Relaxed structures from a DFT study of CH3CH(CH3)NC(CH3)NC(CH3)2O adsorbed on Cu(111)

They can include metastable forms and reference structures, such as a clean host or a free molecule. Learned potentials proposed many of the starting structures, and made any amorphous part.

A slab (C8Cu100H16N2O), relaxed in rev-vdW-DF2 with the first 50 atoms held:
127
Lattice="12.7551 0 0 -6.3776 11.0463 0 0 0 25" pbc="T T F"
Cu 1.275 0.736 6
Cu 3.826 0.736 6
Cu 6.378 0.736 6
Cu 8.929 0.736 6
Cu 11.48 0.736 6
Cu 0 2.946 6
Cu 2.551 2.946 6
Cu 5.102 2.946 6
Cu 7.653 2.946 6
Cu 10.204 2.946 6
Cu -1.276 5.155 6
Cu 1.275 5.155 6
Cu 3.826 5.155 6
Cu 6.378 5.155 6
Cu 8.929 5.155 6
Cu -2.551 7.364 6
Cu 0 7.364 6
Cu 2.551 7.364 6
Cu 5.102 7.364 6
Cu 7.653 7.364 6
Cu -3.827 9.573 6
Cu -1.276 9.573 6
Cu 1.275 9.573 6
Cu 3.826 9.573 6
Cu 6.378 9.573 6
Cu 0 0 8.083
Cu 2.551 0 8.083
Cu 5.102 0 8.083
Cu 7.653 0 8.083
Cu 10.204 0 8.083
Cu -1.276 2.209 8.083
Cu 1.276 2.209 8.083
Cu 3.826 2.209 8.083
Cu 6.378 2.209 8.083
Cu 8.929 2.209 8.083
Cu -2.551 4.418 8.083
Cu 0 4.418 8.083
Cu 2.551 4.418 8.083
Cu 5.102 4.418 8.083
Cu 7.653 4.418 8.083
Cu -3.827 6.628 8.083
Cu -1.276 6.628 8.083
Cu 1.275 6.628 8.083
Cu 3.826 6.628 8.083
Cu 6.378 6.628 8.083
Cu -5.102 8.837 8.083
Cu -2.551 8.837 8.083
Cu 0 8.837 8.083
Cu 2.551 8.837 8.083
Cu 5.102 8.837 8.083
Cu -0.004 1.472 10.146
Cu 7.657 1.476 10.148
Cu 10.208 1.471 10.149
Cu 1.264 3.682 10.144
Cu 3.822 3.675 10.141
Cu 6.388 3.681 10.133
Cu 8.928 3.69 10.146
Cu -2.555 5.892 10.142
Cu -0.009 5.888 10.145
Cu 2.541 5.887 10.149
Cu 5.1 5.877 10.125
Cu 1.264 8.102 10.143
Cu 3.809 8.109 10.125
Cu 2.552 10.321 10.137
Cu 2.559 1.463 10.161
Cu 5.101 1.466 10.154
Cu -1.282 3.681 10.152
Cu 7.652 5.93 10.191
Cu -3.841 8.111 10.185
Cu -1.283 8.115 10.163
Cu 6.384 8.108 10.181
Cu -5.104 10.299 10.183
Cu -2.56 10.308 10.166
Cu -0.01 10.315 10.156
Cu 5.136 10.29 10.196
Cu 5.009 7.316 12.103
Cu 8.94 0.742 12.219
Cu 11.471 0.734 12.225
Cu 1.235 0.768 12.198
Cu 3.8 0.824 12.224
Cu 6.438 0.778 12.198
Cu -0.019 2.95 12.218
Cu 10.197 2.946 12.216
Cu 2.524 2.969 12.204
Cu 5.107 2.98 12.188
Cu 7.66 2.962 12.214
Cu -1.289 5.146 12.218
Cu 1.256 5.15 12.218
Cu 3.797 5.136 12.204
Cu 6.362 5.14 12.189
Cu 8.918 5.155 12.221
Cu -2.553 7.322 12.196
Cu 0 7.339 12.208
Cu 2.514 7.355 12.208
Cu -1.232 9.51 12.222
Cu -3.827 9.586 12.224
Cu 1.301 9.569 12.194
Cu 3.805 9.574 12.193
Cu 7.607 7.353 12.356
Cu 6.358 9.548 12.375
O -1.804 10.746 13.663
H 5.219 7.427 13.995
N 7.003 8.441 14.136
N -3.765 9.607 14.187
C 5.854 7.8 14.838
C -2.579 10.288 14.769
H 2.786 1.144 14.905
C -4.717 8.975 14.851
H 4.678 9.622 14.896
H -1.475 8.435 14.964
H 6.902 5.909 15.079
C 3.404 0.501 15.552
C 6.165 6.521 15.623
C 4.926 8.78 15.562
C -1.658 9.346 15.557
H 5.242 5.927 15.712
H -0.696 9.855 15.711
H 4.317 1.052 15.82
H 3.988 8.265 15.822
C -4.63 8.765 16.344
H 2.841 0.289 16.47
H -4.138 7.8 16.539
H -2.059 9.059 16.535
H 5.346 9.195 16.489
H 6.54 6.702 16.639
H 7.142 8.739 16.815
H -4.044 9.546 16.83

A slab (C8Cu100H16N2O), relaxed in rev-vdW-DF2 with the first 50 atoms held:
127
Lattice="12.7551 0 0 -6.3776 11.0463 0 0 0 25" pbc="T T F"
Cu 1.275 0.736 6
Cu 3.826 0.736 6
Cu 6.378 0.736 6
Cu 8.929 0.736 6
Cu 11.48 0.736 6
Cu 0 2.946 6
Cu 2.551 2.946 6
Cu 5.102 2.946 6
Cu 7.653 2.946 6
Cu 10.204 2.946 6
Cu -1.276 5.155 6
Cu 1.275 5.155 6
Cu 3.826 5.155 6
Cu 6.378 5.155 6
Cu 8.929 5.155 6
Cu -2.551 7.364 6
Cu 0 7.364 6
Cu 2.551 7.364 6
Cu 5.102 7.364 6
Cu 7.653 7.364 6
Cu -3.827 9.573 6
Cu -1.276 9.573 6
Cu 1.275 9.573 6
Cu 3.826 9.573 6
Cu 6.378 9.573 6
Cu 0 0 8.083
Cu 2.551 0 8.083
Cu 5.102 0 8.083
Cu 7.653 0 8.083
Cu 10.204 0 8.083
Cu -1.276 2.209 8.083
Cu 1.276 2.209 8.083
Cu 3.826 2.209 8.083
Cu 6.378 2.209 8.083
Cu 8.929 2.209 8.083
Cu -2.551 4.418 8.083
Cu 0 4.418 8.083
Cu 2.551 4.418 8.083
Cu 5.102 4.418 8.083
Cu 7.653 4.418 8.083
Cu -3.827 6.628 8.083
Cu -1.276 6.628 8.083
Cu 1.275 6.628 8.083
Cu 3.826 6.628 8.083
Cu 6.378 6.628 8.083
Cu -5.102 8.837 8.083
Cu -2.551 8.837 8.083
Cu 0 8.837 8.083
Cu 2.551 8.837 8.083
Cu 5.102 8.837 8.083
Cu 5.098 1.472 10.148
Cu 7.652 1.48 10.145
Cu 3.827 3.689 10.139
Cu 6.378 3.683 10.14
Cu 2.553 5.896 10.139
Cu 5.1 5.897 10.138
Cu -3.825 8.097 10.142
Cu -1.272 8.1 10.142
Cu 1.276 8.101 10.148
Cu 3.82 8.102 10.139
Cu 6.365 8.1 10.127
Cu -5.11 10.309 10.148
Cu -2.549 10.309 10.147
Cu 0 10.312 10.149
Cu 2.548 10.315 10.145
Cu -0.004 1.471 10.164
Cu 2.546 1.476 10.151
Cu 10.202 1.503 10.192
Cu -1.284 3.671 10.182
Cu 1.263 3.682 10.162
Cu 8.944 3.688 10.204
Cu -2.566 5.874 10.181
Cu -0.009 5.888 10.153
Cu 7.674 5.872 10.178
Cu 5.088 10.334 10.169
Cu 1.333 0.698 12.195
Cu 3.838 0.731 12.219
Cu 6.36 0.726 12.215
Cu 8.882 0.719 12.196
Cu 5.092 2.943 12.213
Cu 7.597 2.929 12.198
Cu 0.096 2.991 12.225
Cu 2.594 2.951 12.2
Cu 6.332 5.149 12.179
Cu -1.243 5.175 12.212
Cu 1.299 5.184 12.203
Cu 3.82 5.164 12.212
Cu -2.538 7.389 12.187
Cu 0.004 7.372 12.215
Cu 2.547 7.368 12.214
Cu 5.084 7.365 12.203
Cu 7.621 7.399 12.161
Cu -3.819 9.565 12.214
Cu -1.276 9.574 12.215
Cu 1.262 9.566 12.215
Cu 3.798 9.55 12.203
Cu 6.373 9.555 12.197
Cu 11.437 0.659 12.253
Cu 10.149 2.969 12.322
Cu 8.906 5.178 12.341
O -0.597 1.828 13.658
H 7.832 6.763 14.14
N 10.482 3.328 14.24
N 9.028 5.117 14.31
H 10.079 0.733 14.827
C -1.276 2.378 14.79
C 9.808 4.244 14.953
H 6.403 4.984 14.975
C 8.226 6.159 14.992
H 0.194 3.939 15.118
H -2.814 7.464 15.283
C 10.814 1.195 15.505
C -0.168 3.033 15.629
H 0.666 2.322 15.7
C 6.965 5.625 15.675
H 11.579 0.446 15.755
C -3.735 7.179 15.817
H -4.344 8.088 15.939
H 6.314 6.467 15.957
H 10.295 1.487 16.428
C 9.942 4.314 16.458
H -0.484 3.295 16.645
H 7.167 5.037 16.581
H -1.997 4.998 16.732
H -3.463 6.824 16.819
H 10.16 3.336 16.892
H 9.026 4.687 16.918

A slab (C8Cu100H16N2O), relaxed in rev-vdW-DF2 with the first 50 atoms held:
127
Lattice="12.7551 0 0 -6.3776 11.0463 0 0 0 25" pbc="T T F"
Cu 1.275 0.736 6
Cu 3.826 0.736 6
Cu 6.378 0.736 6
Cu 8.929 0.736 6
Cu 11.48 0.736 6
Cu 0 2.946 6
Cu 2.551 2.946 6
Cu 5.102 2.946 6
Cu 7.653 2.946 6
Cu 10.204 2.946 6
Cu -1.276 5.155 6
Cu 1.275 5.155 6
Cu 3.826 5.155 6
Cu 6.378 5.155 6
Cu 8.929 5.155 6
Cu -2.551 7.364 6
Cu 0 7.364 6
Cu 2.551 7.364 6
Cu 5.102 7.364 6
Cu 7.653 7.364 6
Cu -3.827 9.573 6
Cu -1.276 9.573 6
Cu 1.275 9.573 6
Cu 3.826 9.573 6
Cu 6.378 9.573 6
Cu 0 0 8.083
Cu 2.551 0 8.083
Cu 5.102 0 8.083
Cu 7.653 0 8.083
Cu 10.204 0 8.083
Cu -1.276 2.209 8.083
Cu 1.276 2.209 8.083
Cu 3.826 2.209 8.083
Cu 6.378 2.209 8.083
Cu 8.929 2.209 8.083
Cu -2.551 4.418 8.083
Cu 0 4.418 8.083
Cu 2.551 4.418 8.083
Cu 5.102 4.418 8.083
Cu 7.653 4.418 8.083
Cu -3.827 6.628 8.083
Cu -1.276 6.628 8.083
Cu 1.275 6.628 8.083
Cu 3.826 6.628 8.083
Cu 6.378 6.628 8.083
Cu -5.102 8.837 8.083
Cu -2.551 8.837 8.083
Cu 0 8.837 8.083
Cu 2.551 8.837 8.083
Cu 5.102 8.837 8.083
Cu 2.548 1.477 10.146
Cu 5.101 1.479 10.149
Cu 7.652 1.476 10.143
Cu 10.205 1.477 10.149
Cu 3.824 3.689 10.145
Cu 6.368 3.688 10.142
Cu 2.549 5.893 10.139
Cu 5.103 5.896 10.149
Cu 1.271 8.097 10.143
Cu 3.829 8.099 10.145
Cu 6.38 8.1 10.144
Cu -5.111 10.31 10.134
Cu -2.553 10.314 10.139
Cu 0.007 10.312 10.136
Cu 2.555 10.303 10.139
Cu 5.099 10.311 10.147
Cu -0.013 1.49 10.164
Cu -1.284 3.7 10.184
Cu 1.26 3.679 10.169
Cu 8.935 3.68 10.157
Cu -2.546 5.897 10.198
Cu -0.026 5.882 10.183
Cu 7.66 5.888 10.153
Cu -3.804 8.083 10.184
Cu -1.295 8.09 10.174
Cu 1.283 0.735 12.196
Cu 6.368 0.745 12.213
Cu 8.893 0.704 12.188
Cu 11.47 0.67 12.2
Cu 3.825 0.755 12.211
Cu 7.605 2.941 12.202
Cu 10.103 2.911 12.205
Cu 0.065 2.977 12.245
Cu 2.569 2.955 12.209
Cu 5.09 2.954 12.216
Cu 8.878 5.147 12.216
Cu 1.309 5.189 12.202
Cu 3.829 5.166 12.213
Cu 6.36 5.157 12.22
Cu 0.031 7.402 12.202
Cu 2.56 7.376 12.212
Cu 5.097 7.367 12.217
Cu 7.625 7.364 12.203
Cu -3.845 9.615 12.169
Cu -1.26 9.618 12.164
Cu 1.276 9.577 12.208
Cu 3.818 9.561 12.215
Cu 6.377 9.566 12.213
Cu -1.266 5.207 12.31
Cu -2.553 7.388 12.343
O -1.317 2.836 13.653
N -1.751 5.053 14.227
H -3.083 9.184 14.154
N -2.449 7.251 14.31
C -1.463 3.704 14.78
H 0.667 4.052 14.858
C -2.147 6.116 14.946
C -2.823 8.507 15.001
H -0.796 9.282 14.989
H 9.192 3.242 15.051
H 7.87 7.885 15.299
C -0.12 3.659 15.521
C 10.139 3.1 15.596
H 10.321 2.02 15.694
C -1.647 9.213 15.685
H 0.12 2.614 15.766
C -4.108 8.454 15.835
H -4.484 9.48 15.973
H -1.943 10.237 15.961
H -0.115 4.244 16.449
C -2.297 6.032 16.45
H 10.042 3.524 16.6
H -1.297 8.709 16.597
H 9.427 5.745 16.704
H -3.974 8.013 16.831
H -1.622 5.297 16.89
H -2.094 6.995 16.921

A slab (C8Cu100H16N2O), relaxed in rev-vdW-DF2 with the first 50 atoms held:
127
Lattice="12.7551 0 0 -6.3776 11.0463 0 0 0 25" pbc="T T F"
Cu 1.275 0.736 6
Cu 3.826 0.736 6
Cu 6.378 0.736 6
Cu 8.929 0.736 6
Cu 11.48 0.736 6
Cu 0 2.946 6
Cu 2.551 2.946 6
Cu 5.102 2.946 6
Cu 7.653 2.946 6
Cu 10.204 2.946 6
Cu -1.276 5.155 6
Cu 1.275 5.155 6
Cu 3.826 5.155 6
Cu 6.378 5.155 6
Cu 8.929 5.155 6
Cu -2.551 7.364 6
Cu 0 7.364 6
Cu 2.551 7.364 6
Cu 5.102 7.364 6
Cu 7.653 7.364 6
Cu -3.827 9.573 6
Cu -1.276 9.573 6
Cu 1.275 9.573 6
Cu 3.826 9.573 6
Cu 6.378 9.573 6
Cu 0 0 8.083
Cu 2.551 0 8.083
Cu 5.102 0 8.083
Cu 7.653 0 8.083
Cu 10.204 0 8.083
Cu -1.276 2.209 8.083
Cu 1.276 2.209 8.083
Cu 3.826 2.209 8.083
Cu 6.378 2.209 8.083
Cu 8.929 2.209 8.083
Cu -2.551 4.418 8.083
Cu 0 4.418 8.083
Cu 2.551 4.418 8.083
Cu 5.102 4.418 8.083
Cu 7.653 4.418 8.083
Cu -3.827 6.628 8.083
Cu -1.276 6.628 8.083
Cu 1.275 6.628 8.083
Cu 3.826 6.628 8.083
Cu 6.378 6.628 8.083
Cu -5.102 8.837 8.083
Cu -2.551 8.837 8.083
Cu 0 8.837 8.083
Cu 2.551 8.837 8.083
Cu 5.102 8.837 8.083
Cu -0.006 1.469 10.145
Cu 2.553 1.472 10.14
Cu 5.102 1.482 10.142
Cu 7.648 1.472 10.138
Cu 10.195 1.469 10.142
Cu -1.281 3.682 10.14
Cu 1.274 3.682 10.14
Cu 0.002 5.899 10.132
Cu -3.83 8.097 10.148
Cu -1.284 8.102 10.147
Cu 1.278 8.097 10.142
Cu 3.83 8.097 10.149
Cu -5.106 10.307 10.141
Cu -2.546 10.311 10.138
Cu 0 10.309 10.144
Cu 2.545 10.307 10.149
Cu 5.089 10.315 10.14
Cu 3.828 3.712 10.194
Cu 6.372 3.712 10.185
Cu 8.924 3.691 10.159
Cu -2.571 5.898 10.153
Cu 2.59 5.877 10.203
Cu 5.095 5.879 10.225
Cu 7.63 5.89 10.177
Cu 6.375 8.096 10.152
Cu 1.261 0.741 12.204
Cu 3.825 0.734 12.201
Cu 6.371 0.722 12.211
Cu 8.918 0.729 12.212
Cu 11.465 0.742 12.215
Cu -0.02 2.936 12.197
Cu 2.524 2.922 12.177
Cu 5.089 2.903 12.203
Cu 7.64 2.898 12.2
Cu 10.206 2.921 12.203
Cu -1.267 5.148 12.176
Cu 8.941 5.07 12.209
Cu 1.248 5.152 12.165
Cu -2.505 7.404 12.209
Cu -0.001 7.376 12.197
Cu 2.538 7.391 12.202
Cu 5.066 7.41 12.217
Cu 7.608 7.472 12.188
Cu -3.821 9.621 12.185
Cu -1.274 9.587 12.215
Cu 1.267 9.577 12.216
Cu 3.811 9.59 12.22
Cu 6.351 9.618 12.2
Cu 6.336 5.128 12.321
Cu 3.793 5.14 12.508
O 8.434 6.374 13.6
H 1.192 5.017 14.204
N 6.356 5.542 14.258
H 2.453 2.788 14.417
N 4.092 5.056 14.495
H 8.53 4.049 14.824
C 7.671 6.03 14.758
C 5.297 5.293 15.038
H 1.85 6.477 15.011
H 6.987 8.067 14.962
C 1.691 5.394 15.124
C 2.798 3.141 15.41
C 2.995 4.657 15.401
C 8.491 4.941 15.468
H 3.737 2.612 15.635
H 9.517 5.31 15.611
C 7.562 7.339 15.556
H -4.181 7.74 15.709
H 0.974 5.221 15.942
H 2.034 2.843 16.145
H 8.09 4.643 16.445
H 3.259 4.951 16.425
H 7.08 7.227 16.534
C 5.441 5.243 16.55
H 5.12 4.261 16.929
H 6.466 5.394 16.875
H 4.819 6.011 17.033
